Relaxed structures from a DFT study of the reaction O-SiHCl2* + H → O-SiCl2* + H2 (hydrogen abstraction by a radical; following O-H* + SiHCl3 → O-SiHCl2* + HCl; the grafted Si is bonded to one O of the surface) on α-cristobalite SiO2(101) with 4.9 single silanols per nm²

They can include metastable forms, forms that only their symmetry keeps from distorting, and reference structures, such as a clean host or a free molecule. Many lattices were held, and may come from another functional. Learned potentials proposed many of the starting structures, and made any amorphous part.

A slab (2 Cl, 16 H, 64 O and 33 Si atoms), relaxed in r2SCAN+rVV10 with the first 40 atoms held:
115
Lattice="12.8567 0 0 -2.0524 12.6918 0 0 0 22.5" pbc="T T F"
H 7.08 2.814 6
H 3.353 5.987 6
H -0.375 9.16 6
H 8.755 12.333 6
H 1.73 0.184 6.474
H 10.859 3.357 6.474
H 7.132 6.53 6.474
H 3.405 9.703 6.474
O 5.86 1.102 7.332
O 2.133 4.275 7.332
O 11.262 7.448 7.332
O 7.535 10.621 7.332
Si 6.589 2.542 7.355
Si 2.862 5.715 7.355
Si -0.866 8.888 7.355
Si 8.264 12.061 7.355
Si 2.254 0.295 7.843
O 9.267 0.518 7.774
Si 11.383 3.467 7.843
O 5.539 3.691 7.774
Si 7.656 6.64 7.843
O 1.812 6.864 7.774
Si 3.929 9.813 7.843
O 10.941 10.037 7.774
O 0 2.816 7.898
O 9.129 5.989 7.898
O 5.402 9.162 7.898
O 1.675 12.335 7.898
Si 5.232 0.017 8.345
O 2.383 1.84 8.29
Si 1.505 3.19 8.345
O 11.512 5.013 8.29
Si 10.634 6.363 8.345
O 7.785 8.186 8.29
Si 6.907 9.536 8.345
O 4.058 11.358 8.29
O 7.806 2.577 8.414
O 4.078 5.75 8.414
O 0.351 8.923 8.414
O 9.481 12.096 8.414
Si 9.108 1.722 8.849
O 10.41 2.677 8.865
Si 5.377 4.891 8.855
O 6.68 5.847 8.865
Si 1.649 8.066 8.857
O 2.954 9.019 8.866
Si 10.777 11.238 8.851
O -0.773 12.189 8.867
O 5.264 0.64 9.831
O 1.538 3.834 9.822
O 10.674 7.011 9.818
O 6.909 10.159 9.837
O 10.54 10.673 10.345
O 8.933 1.156 10.352
O 5.187 4.305 10.35
O 1.441 7.516 10.363
O 0.113 2.139 11.226
O 9.18 5.355 11.199
Si 9.984 6.762 11.248
Si 4.594 0.389 11.272
Si 0.873 3.571 11.263
O 5.462 8.521 11.302
Si 6.265 9.927 11.298
O 1.752 11.666 11.253
O 3.572 1.598 11.591
O -0.164 4.762 11.598
O 8.974 7.975 11.571
O 5.271 11.156 11.643
Si 9.423 1.394 11.878
Si 5.66 4.516 11.888
Si 1.913 7.689 11.906
Si 11.05 10.853 11.871
O -0.335 10.214 12.025
O 10.885 0.77 12.139
O 7.14 3.916 12.131
O 3.384 7.068 12.114
O 9.541 2.961 12.247
O 5.764 6.081 12.258
O 2.021 9.245 12.346
O -1.663 12.412 12.276
O 5.753 0.417 12.403
Si 12.44 1.116 12.376
O 2.033 3.596 12.391
Si 8.681 4.324 12.353
O 11.134 6.753 12.386
Si 4.922 7.454 12.407
O 7.437 9.941 12.413
Si 1.186 10.627 12.364
Si 3.348 2.717 12.744
Si -0.405 5.884 12.744
O 8.358 0.636 12.831
O 4.621 3.71 12.836
O 0.864 6.882 12.84
Si 8.755 9.065 12.754
O 10.022 10.07 12.843
Si 5.059 12.309 12.755
O -0.181 1.817 13.83
O 8.91 5.034 13.806
O 1.326 11.394 13.797
O 5.06 8.07 13.897
H 9.817 4.99 14.147
H 3.303 1.053 14.236
H 0.729 1.784 14.163
O 3.002 1.968 14.15
O -0.763 5.152 14.155
H 8.702 7.364 14.209
O 8.462 8.298 14.156
O 4.863 11.632 14.206
H -0.418 4.261 14.29
H 5.945 8.217 14.254
H 1.744 10.922 14.529
Si 4.917 11.288 15.766
Cl 6.541 10.151 16.192
Cl 3.228 10.23 16.25
H 4.946 12.5 16.59

A slab (2 Cl, 16 H, 64 O and 33 Si atoms), relaxed in r2SCAN+rVV10 with the first 40 atoms held:
115
Lattice="12.8567 0 0 -2.0524 12.6918 0 0 0 22.5" pbc="T T F"
H 7.08 2.814 6
H 3.353 5.987 6
H -0.375 9.16 6
H 8.755 12.333 6
H 1.73 0.184 6.474
H 10.859 3.357 6.474
H 7.132 6.53 6.474
H 3.405 9.703 6.474
O 5.86 1.102 7.332
O 2.133 4.275 7.332
O 11.262 7.448 7.332
O 7.535 10.621 7.332
Si 6.589 2.542 7.355
Si 2.862 5.715 7.355
Si -0.866 8.888 7.355
Si 8.264 12.061 7.355
Si 2.254 0.294 7.843
O 9.266 0.518 7.774
Si 11.383 3.467 7.843
O 5.539 3.691 7.774
Si 7.656 6.64 7.843
O 1.812 6.864 7.774
Si 3.929 9.813 7.843
O 10.942 10.037 7.774
O 0 2.816 7.898
O 9.129 5.989 7.898
O 5.402 9.162 7.898
O 1.675 12.335 7.898
Si 5.232 0.017 8.345
O 2.383 1.84 8.29
Si 1.505 3.19 8.345
O 11.512 5.013 8.29
Si 10.634 6.363 8.345
O 7.785 8.186 8.29
Si 6.907 9.536 8.345
O 4.058 11.358 8.29
O 7.806 2.577 8.414
O 4.078 5.75 8.414
O 0.351 8.923 8.414
O 9.48 12.096 8.414
Si 9.109 1.722 8.849
O 10.409 2.678 8.865
Si 5.378 4.891 8.853
O 6.679 5.849 8.865
Si 1.65 8.065 8.856
O 2.953 9.021 8.866
Si 10.776 11.237 8.85
O -0.773 12.189 8.868
O 5.249 0.636 9.838
O 1.534 3.838 9.82
O 10.67 7.019 9.816
O 6.91 10.171 9.83
O 8.943 1.149 10.35
O 5.197 4.295 10.344
O 10.536 10.66 10.339
O 1.458 7.501 10.359
O 0.123 2.145 11.237
O 9.192 5.361 11.204
Si 4.592 0.408 11.292
Si 0.874 3.58 11.264
Si 9.989 6.77 11.251
O 5.462 8.543 11.298
Si 6.266 9.946 11.29
O 1.74 11.692 11.291
O 3.59 1.629 11.628
O -0.166 4.769 11.6
O 8.974 7.977 11.588
O 5.273 11.175 11.636
Si 9.443 1.394 11.871
Si 5.685 4.526 11.874
Si 1.934 7.686 11.899
Si 11.06 10.841 11.86
O -0.331 10.189 12.006
O 10.902 0.764 12.139
O 7.158 3.914 12.126
O 3.405 7.07 12.127
O 9.565 2.962 12.227
O 5.8 6.096 12.212
O -1.646 12.402 12.25
O 2.038 9.245 12.318
O 5.764 0.432 12.413
Si 12.46 1.105 12.376
O 2.038 3.625 12.387
Si 8.7 4.32 12.351
O 11.146 6.77 12.384
Si 4.948 7.457 12.397
O 7.446 9.969 12.396
Si 1.184 10.616 12.369
Si -0.396 5.898 12.741
Si 5.072 12.324 12.75
O 8.372 0.65 12.828
Si 3.359 2.768 12.76
O 4.64 3.751 12.839
O 0.882 6.885 12.837
Si 8.751 9.084 12.752
O 10.032 10.07 12.844
O -0.151 1.777 13.84
O 8.931 5.013 13.811
O 1.316 11.338 13.819
O 5.128 8.047 13.895
H 9.841 4.975 14.143
H 0.761 1.739 14.166
O 2.984 2.089 14.191
O -0.765 5.184 14.16
H 6.034 8.18 14.205
O 8.407 8.348 14.161
O 4.925 11.622 14.205
H -0.36 4.329 14.347
H 8.713 7.439 14.273
H 3.542 1.373 14.517
H 1.568 10.8 14.579
Si 4.472 11.73 15.736
Cl 5.522 0.794 16.051
Cl 3.226 10.176 16.197
H 5.617 11.675 16.646

A slab (2 Cl, 16 H, 64 O and 33 Si atoms), relaxed in r2SCAN+rVV10 with the first 40 atoms held:
115
Lattice="12.8567 0 0 -2.0524 12.6918 0 0 0 25" pbc="T T F"
H 7.08 2.814 6
H 3.353 5.987 6
H -0.375 9.16 6
H 8.755 12.333 6
H 1.73 0.184 6.474
H 10.859 3.357 6.474
H 7.132 6.53 6.474
H 3.405 9.703 6.474
O 5.86 1.102 7.332
O 2.133 4.275 7.332
O 11.262 7.448 7.332
O 7.535 10.621 7.332
Si 6.589 2.542 7.355
Si 2.862 5.715 7.355
Si -0.866 8.888 7.355
Si 8.264 12.061 7.355
Si 2.254 0.294 7.843
O 9.266 0.518 7.774
Si 11.383 3.467 7.843
O 5.539 3.691 7.774
Si 7.656 6.64 7.843
O 1.812 6.864 7.774
Si 3.929 9.813 7.843
O 10.942 10.037 7.774
O 0 2.816 7.898
O 9.129 5.989 7.898
O 5.402 9.162 7.898
O 1.675 12.335 7.898
Si 5.232 0.017 8.345
O 2.383 1.84 8.29
Si 1.505 3.19 8.345
O 11.512 5.013 8.29
Si 10.634 6.363 8.345
O 7.785 8.186 8.29
Si 6.907 9.536 8.345
O 4.058 11.358 8.29
O 7.806 2.577 8.414
O 4.078 5.75 8.414
O 0.351 8.923 8.414
O 9.48 12.096 8.414
Si 9.11 1.722 8.849
O 10.41 2.679 8.866
Si 5.378 4.891 8.853
O 6.68 5.848 8.865
Si 1.65 8.065 8.856
O 2.953 9.021 8.866
Si 10.776 11.237 8.851
O -0.773 12.189 8.868
O 5.248 0.635 9.838
O 1.532 3.838 9.82
O 10.668 7.017 9.817
O 6.909 10.169 9.831
O 5.196 4.294 10.344
O 10.535 10.662 10.339
O 8.942 1.153 10.352
O 1.456 7.499 10.358
O 0.121 2.141 11.236
O 9.189 5.357 11.203
Si 4.589 0.408 11.292
Si 0.871 3.578 11.263
Si 9.985 6.767 11.25
O 5.457 8.542 11.297
Si 6.264 9.944 11.291
O 1.736 11.692 11.291
O 3.587 1.629 11.625
O -0.172 4.766 11.598
O 8.969 7.973 11.585
O 5.271 11.174 11.637
Si 9.438 1.395 11.876
Si 5.681 4.525 11.874
Si 1.93 7.684 11.898
Si 11.056 10.841 11.861
O -0.334 10.189 12.008
O 10.898 0.766 12.142
O 7.154 3.914 12.127
O 3.401 7.069 12.128
O 9.56 2.963 12.237
O 5.796 6.096 12.211
O 2.033 9.244 12.316
O -1.652 12.401 12.257
O 5.76 0.43 12.414
Si 12.456 1.105 12.378
O 2.033 3.625 12.386
Si 8.695 4.321 12.354
O 11.14 6.766 12.384
Si 4.943 7.457 12.397
O 7.442 9.964 12.398
Si 1.181 10.615 12.369
Si -0.401 5.895 12.74
O 8.367 0.648 12.829
Si 3.354 2.768 12.758
O 4.636 3.751 12.838
O 0.876 6.883 12.834
Si 8.748 9.079 12.75
O 10.028 10.065 12.843
Si 5.068 12.321 12.752
O -0.154 1.783 13.84
O 8.924 5.021 13.811
O 1.318 11.337 13.819
O 5.123 8.046 13.895
H 9.832 4.978 14.148
H 0.759 1.746 14.165
O 2.979 2.088 14.187
O -0.766 5.178 14.158
H 6.028 8.178 14.206
O 8.408 8.34 14.159
O 4.918 11.618 14.205
H -0.366 4.319 14.338
H 8.71 7.429 14.267
H 3.538 1.373 14.514
H 1.543 10.793 14.583
Si 4.461 11.714 15.737
Cl 5.488 0.764 16.056
Cl 3.237 10.142 16.193
H 5.607 11.673 16.647

A slab (2 Cl, 17 H, 64 O and 33 Si atoms, net moment 1 μB), relaxed in r2SCAN+rVV10 with the first 40 atoms held:
116
Lattice="12.8567 0 0 -2.0524 12.6918 0 0 0 25" pbc="T T F"
H 7.08 2.814 6
H 3.353 5.987 6
H -0.375 9.16 6
H 8.755 12.333 6
H 1.73 0.184 6.474
H 10.859 3.357 6.474
H 7.132 6.53 6.474
H 3.405 9.703 6.474
O 5.86 1.102 7.332
O 2.133 4.275 7.332
O 11.262 7.448 7.332
O 7.535 10.621 7.332
Si 6.589 2.542 7.355
Si 2.862 5.715 7.355
Si -0.866 8.888 7.355
Si 8.264 12.061 7.355
Si 2.254 0.294 7.843
O 9.266 0.518 7.774
Si 11.383 3.467 7.843
O 5.539 3.691 7.774
Si 7.656 6.64 7.843
O 1.812 6.864 7.774
Si 3.929 9.813 7.843
O 10.942 10.037 7.774
O 0 2.816 7.898
O 9.129 5.989 7.898
O 5.402 9.162 7.898
O 1.675 12.335 7.898
Si 5.232 0.017 8.345
O 2.383 1.84 8.29
Si 1.505 3.19 8.345
O 11.512 5.013 8.29
Si 10.634 6.363 8.345
O 7.785 8.186 8.29
Si 6.907 9.536 8.345
O 4.058 11.358 8.29
O 7.806 2.577 8.414
O 4.078 5.75 8.414
O 0.351 8.923 8.414
O 9.48 12.096 8.414
Si 9.109 1.722 8.849
O 10.41 2.678 8.865
Si 5.378 4.891 8.853
O 6.679 5.849 8.865
Si 1.65 8.065 8.856
O 2.953 9.021 8.867
Si 10.776 11.237 8.851
O -0.773 12.189 8.868
O 5.249 0.634 9.838
O 1.535 3.838 9.82
O 10.669 7.017 9.817
O 6.909 10.169 9.831
O 5.196 4.294 10.343
O 10.537 10.664 10.341
O 8.94 1.154 10.352
O 1.455 7.499 10.358
O 0.122 2.14 11.231
O 9.188 5.358 11.202
Si 4.591 0.407 11.292
Si 0.872 3.576 11.262
Si 9.986 6.766 11.25
O 5.454 8.543 11.297
Si 6.262 9.944 11.291
O 1.738 11.691 11.292
O 3.587 1.628 11.624
O -0.171 4.764 11.597
O 8.971 7.974 11.585
O 5.272 11.175 11.635
Si 9.437 1.396 11.875
Si 5.68 4.525 11.873
Si 1.928 7.682 11.898
Si 11.055 10.843 11.864
O -0.335 10.192 12.012
O 10.897 0.767 12.139
O 7.153 3.914 12.128
O 3.399 7.067 12.127
O 9.56 2.964 12.239
O 5.796 6.096 12.21
O 2.032 9.242 12.317
O -1.652 12.402 12.261
O 5.76 0.431 12.415
Si 12.455 1.107 12.376
O 2.033 3.621 12.388
Si 8.694 4.322 12.354
O 11.141 6.764 12.384
Si 4.942 7.456 12.396
O 7.44 9.962 12.398
Si 1.182 10.615 12.37
Si -0.401 5.891 12.74
O 8.368 0.649 12.83
Si 3.355 2.765 12.758
O 4.634 3.751 12.837
O 0.875 6.881 12.834
Si 8.747 9.078 12.751
O 10.026 10.068 12.844
Si 5.069 12.322 12.751
O -0.158 1.793 13.834
O 8.922 5.024 13.81
O 1.323 11.337 13.82
O 5.121 8.045 13.894
H 9.83 4.983 14.148
H 0.752 1.749 14.166
O 2.984 2.082 14.187
O -0.765 5.171 14.156
H 6.027 8.173 14.205
O 8.41 8.337 14.16
O 4.92 11.617 14.204
H -0.381 4.302 14.323
H 8.705 7.423 14.261
H 3.535 1.355 14.502
H 1.556 10.793 14.581
Si 4.475 11.697 15.74
Cl 5.509 0.745 16.087
Cl 3.247 10.126 16.187
H 5.631 11.64 16.638
H 7.813 12.109 17.396

A slab (2 Cl, 17 H, 64 O and 33 Si atoms, net moment 1 μB), relaxed in r2SCAN+rVV10 with the first 40 atoms held:
116
Lattice="12.8567 0 0 -2.0524 12.6918 0 0 0 25" pbc="T T F"
H 7.08 2.814 6
H 3.353 5.987 6
H -0.375 9.16 6
H 8.755 12.333 6
H 1.73 0.184 6.474
H 10.859 3.357 6.474
H 7.132 6.53 6.474
H 3.405 9.703 6.474
O 5.86 1.102 7.332
O 2.133 4.275 7.332
O 11.262 7.448 7.332
O 7.535 10.621 7.332
Si 6.589 2.542 7.355
Si 2.862 5.715 7.355
Si -0.866 8.888 7.355
Si 8.264 12.061 7.355
Si 2.254 0.294 7.843
O 9.266 0.518 7.774
Si 11.383 3.467 7.843
O 5.539 3.691 7.774
Si 7.656 6.64 7.843
O 1.812 6.864 7.774
Si 3.929 9.813 7.843
O 10.942 10.037 7.774
O 0 2.816 7.898
O 9.129 5.989 7.898
O 5.402 9.162 7.898
O 1.675 12.335 7.898
Si 5.232 0.017 8.345
O 2.383 1.84 8.29
Si 1.505 3.19 8.345
O 11.512 5.013 8.29
Si 10.634 6.363 8.345
O 7.785 8.186 8.29
Si 6.907 9.536 8.345
O 4.058 11.358 8.29
O 7.806 2.577 8.414
O 4.078 5.75 8.414
O 0.351 8.923 8.414
O 9.48 12.096 8.414
Si 9.109 1.722 8.849
O 10.41 2.678 8.866
Si 5.378 4.891 8.853
O 6.68 5.849 8.865
Si 1.65 8.065 8.856
O 2.953 9.021 8.867
Si 10.777 11.238 8.85
O -0.773 12.189 8.868
O 5.246 0.636 9.837
O 1.533 3.838 9.82
O 10.668 7.016 9.817
O 6.91 10.169 9.831
O 5.196 4.295 10.344
O 10.538 10.664 10.34
O 8.94 1.155 10.354
O 1.455 7.498 10.357
O 0.126 2.137 11.234
O 9.19 5.354 11.202
Si 4.593 0.412 11.294
Si 0.871 3.576 11.262
Si 9.985 6.765 11.251
O 5.457 8.544 11.301
Si 6.266 9.944 11.291
O 1.746 11.694 11.301
O 3.588 1.631 11.629
O -0.174 4.762 11.596
O 8.967 7.969 11.587
O 5.275 11.177 11.632
Si 9.44 1.396 11.876
Si 5.681 4.527 11.874
Si 1.93 7.68 11.897
Si 11.059 10.84 11.862
O -0.329 10.192 12.006
O 10.9 0.766 12.138
O 7.153 3.914 12.128
O 3.401 7.065 12.123
O 9.559 2.962 12.243
O 5.798 6.098 12.212
O 2.035 9.239 12.315
O -1.651 12.399 12.263
O 5.77 0.443 12.409
Si 12.458 1.105 12.378
O 2.033 3.625 12.386
Si 8.694 4.321 12.355
O 11.141 6.764 12.384
Si 4.942 7.457 12.398
O 7.446 9.965 12.396
Si 1.187 10.612 12.372
Si -0.401 5.89 12.739
Si 5.071 12.324 12.746
O 8.377 0.641 12.835
Si 3.354 2.77 12.761
O 4.635 3.754 12.839
O 0.876 6.878 12.832
Si 8.75 9.077 12.752
O 10.034 10.058 12.84
O -0.157 1.791 13.836
O 8.921 5.025 13.811
O 1.325 11.326 13.826
O 5.113 8.045 13.897
H 0.754 1.751 14.168
O 2.975 2.093 14.19
H 9.828 4.982 14.15
O -0.764 5.171 14.156
H 6.015 8.185 14.214
O 8.413 8.339 14.162
O 4.899 11.609 14.196
H -0.378 4.303 14.325
H 8.699 7.422 14.26
H 3.54 1.387 14.529
H 8.196 11.9 14.537
H 1.524 10.77 14.588
H 8.503 11.676 15.179
Si 4.463 11.716 15.739
Cl 5.451 0.764 16.052
Cl 3.268 10.113 16.22

A slab (2 Cl, 15 H, 64 O and 33 Si atoms, net moment 1 μB), relaxed in r2SCAN+rVV10 with the first 40 atoms held:
114
Lattice="12.8567 0 0 -2.0524 12.6918 0 0 0 25" pbc="T T F"
H 7.08 2.814 6
H 3.353 5.987 6
H -0.375 9.16 6
H 8.755 12.333 6
H 1.73 0.184 6.474
H 10.859 3.357 6.474
H 7.132 6.53 6.474
H 3.405 9.703 6.474
O 5.86 1.102 7.332
O 2.133 4.275 7.332
O 11.262 7.448 7.332
O 7.535 10.621 7.332
Si 6.589 2.542 7.355
Si 2.862 5.715 7.355
Si -0.866 8.888 7.355
Si 8.264 12.061 7.355
Si 2.254 0.294 7.843
O 9.266 0.518 7.774
Si 11.383 3.467 7.843
O 5.539 3.691 7.774
Si 7.656 6.64 7.843
O 1.812 6.864 7.774
Si 3.929 9.813 7.843
O 10.942 10.037 7.774
O 0 2.816 7.898
O 9.129 5.989 7.898
O 5.402 9.162 7.898
O 1.675 12.335 7.898
Si 5.232 0.017 8.345
O 2.383 1.84 8.29
Si 1.505 3.19 8.345
O 11.512 5.013 8.29
Si 10.634 6.363 8.345
O 7.785 8.186 8.29
Si 6.907 9.536 8.345
O 4.058 11.358 8.29
O 7.806 2.577 8.414
O 4.078 5.75 8.414
O 0.351 8.923 8.414
O 9.48 12.096 8.414
Si 10.776 11.239 8.846
Si 9.105 1.717 8.86
O 10.409 2.672 8.867
Si 5.377 4.899 8.866
O 6.687 5.843 8.864
Si 1.645 8.067 8.852
O 2.956 9.014 8.868
O -0.773 12.19 8.865
O 5.271 0.613 9.847
O 1.528 3.822 9.828
O 10.653 6.991 9.827
O 7.015 10.151 9.825
O 10.527 10.667 10.329
O 8.901 1.146 10.361
O 5.17 4.422 10.402
O 1.396 7.521 10.352
O 5.5 8.445 11.147
O 0.065 2.136 11.219
O 9.24 5.278 11.244
Si 6.306 9.853 11.231
O 1.682 11.672 11.236
Si 4.603 0.348 11.291
Si 0.855 3.551 11.267
Si 9.986 6.72 11.267
O 5.264 11.062 11.482
O 3.651 1.603 11.635
O -0.161 4.756 11.617
O 8.943 7.907 11.596
Si 9.354 1.312 11.911
Si 1.876 7.704 11.885
Si 11.015 10.853 11.858
Si 5.615 4.607 11.956
O 3.361 7.097 12.04
O -0.379 10.194 12.022
O 10.846 0.747 12.14
O 7.092 4.006 12.168
O 9.398 2.866 12.344
Si 4.874 7.542 12.341
O 1.995 9.259 12.329
O -1.688 12.412 12.258
O 5.749 0.246 12.435
Si 12.399 1.107 12.368
O 2.014 3.546 12.394
Si 8.655 4.298 12.407
O 11.152 6.758 12.386
O 7.388 9.825 12.43
Si 1.135 10.631 12.355
O 5.693 6.156 12.451
Si 5.048 12.094 12.706
O 8.335 0.439 12.828
Si 3.351 2.717 12.772
Si -0.401 5.882 12.759
O 0.874 6.877 12.847
Si 8.76 9.014 12.776
O 9.966 10.089 12.809
O 4.579 3.766 12.871
O 4.975 8.456 13.686
O -0.224 1.806 13.824
O 8.876 5.022 13.849
O 1.281 11.401 13.784
O 4.874 11.172 14.037
H 0.679 1.753 14.172
O 3.015 1.975 14.181
H 9.785 5.058 14.181
O -0.759 5.165 14.176
O 8.689 8.299 14.218
H 3.337 1.069 14.283
H -0.416 4.276 14.328
H 8.453 7.365 14.252
H 1.638 10.887 14.521
H -0.313 8.809 14.697
Si 4.858 9.701 14.706
Cl 3.077 9.491 15.702
Cl 6.328 9.597 16.073

A slab (2 Cl, 15 H, 64 O and 33 Si atoms, net moment 1 μB), relaxed in r2SCAN+rVV10 with the first 40 atoms held:
114
Lattice="12.8567 0 0 -2.0524 12.6918 0 0 0 25" pbc="T T F"
H 7.08 2.814 6
H 3.353 5.987 6
H -0.375 9.16 6
H 8.755 12.333 6
H 1.73 0.184 6.474
H 10.859 3.357 6.474
H 7.132 6.53 6.474
H 3.405 9.703 6.474
O 5.86 1.102 7.332
O 2.133 4.275 7.332
O 11.262 7.448 7.332
O 7.535 10.621 7.332
Si 6.589 2.542 7.355
Si 2.862 5.715 7.355
Si -0.866 8.888 7.355
Si 8.264 12.061 7.355
Si 2.254 0.294 7.843
O 9.266 0.518 7.774
Si 11.383 3.467 7.843
O 5.539 3.691 7.774
Si 7.656 6.64 7.843
O 1.812 6.864 7.774
Si 3.929 9.813 7.843
O 10.942 10.037 7.774
O 0 2.816 7.898
O 9.129 5.989 7.898
O 5.402 9.162 7.898
O 1.675 12.335 7.898
Si 5.232 0.017 8.345
O 2.383 1.84 8.29
Si 1.505 3.19 8.345
O 11.512 5.013 8.29
Si 10.634 6.363 8.345
O 7.785 8.186 8.29
Si 6.907 9.536 8.345
O 4.058 11.358 8.29
O 7.806 2.577 8.414
O 4.078 5.75 8.414
O 0.351 8.923 8.414
O 9.48 12.096 8.414
Si 9.109 1.722 8.85
O 10.41 2.678 8.865
Si 5.378 4.891 8.853
O 6.679 5.849 8.865
Si 1.65 8.065 8.856
O 2.953 9.021 8.867
Si 10.777 11.237 8.851
O -0.773 12.189 8.868
O 5.245 0.637 9.837
O 1.534 3.84 9.819
O 10.669 7.018 9.817
O 6.911 10.169 9.831
O 5.196 4.295 10.344
O 10.54 10.663 10.341
O 8.942 1.154 10.353
O 1.454 7.498 10.356
O 0.124 2.143 11.233
O 9.189 5.36 11.203
Si 4.589 0.414 11.292
Si 0.872 3.58 11.261
Si 9.987 6.769 11.251
O 5.455 8.546 11.299
Si 6.265 9.946 11.291
O 1.739 11.696 11.297
O 3.586 1.634 11.625
O -0.172 4.767 11.594
O 8.972 7.976 11.585
O 5.274 11.179 11.631
Si 9.441 1.397 11.876
Si 5.681 4.528 11.873
Si 1.93 7.682 11.896
Si 11.059 10.844 11.864
O -0.331 10.194 12.016
O 10.901 0.77 12.142
O 7.154 3.916 12.127
O 3.401 7.065 12.121
O 9.561 2.965 12.239
O 5.798 6.099 12.209
O 2.036 9.242 12.311
O -1.649 12.404 12.258
O 5.765 0.442 12.408
Si 12.459 1.109 12.377
O 2.034 3.629 12.385
Si 8.696 4.324 12.354
O 11.142 6.767 12.384
Si 4.942 7.458 12.396
O 7.442 9.965 12.398
Si 1.187 10.615 12.373
Si -0.4 5.894 12.739
Si 5.069 12.328 12.744
O 8.373 0.647 12.831
Si 3.354 2.773 12.758
O 4.636 3.755 12.838
O 0.877 6.882 12.833
Si 8.749 9.081 12.751
O 10.028 10.07 12.843
O -0.151 1.791 13.837
O 8.923 5.025 13.811
O 1.337 11.33 13.825
O 5.113 8.046 13.894
H 9.83 4.982 14.149
H 0.761 1.752 14.164
O 2.975 2.095 14.187
O -0.764 5.174 14.155
H 6.015 8.185 14.212
O 8.413 8.341 14.16
O 4.898 11.617 14.196
H -0.374 4.309 14.327
H 8.706 7.427 14.262
H 3.544 1.394 14.529
H 1.558 10.78 14.586
Si 4.448 11.716 15.735
Cl 5.449 0.769 16.056
Cl 3.237 10.116 16.199
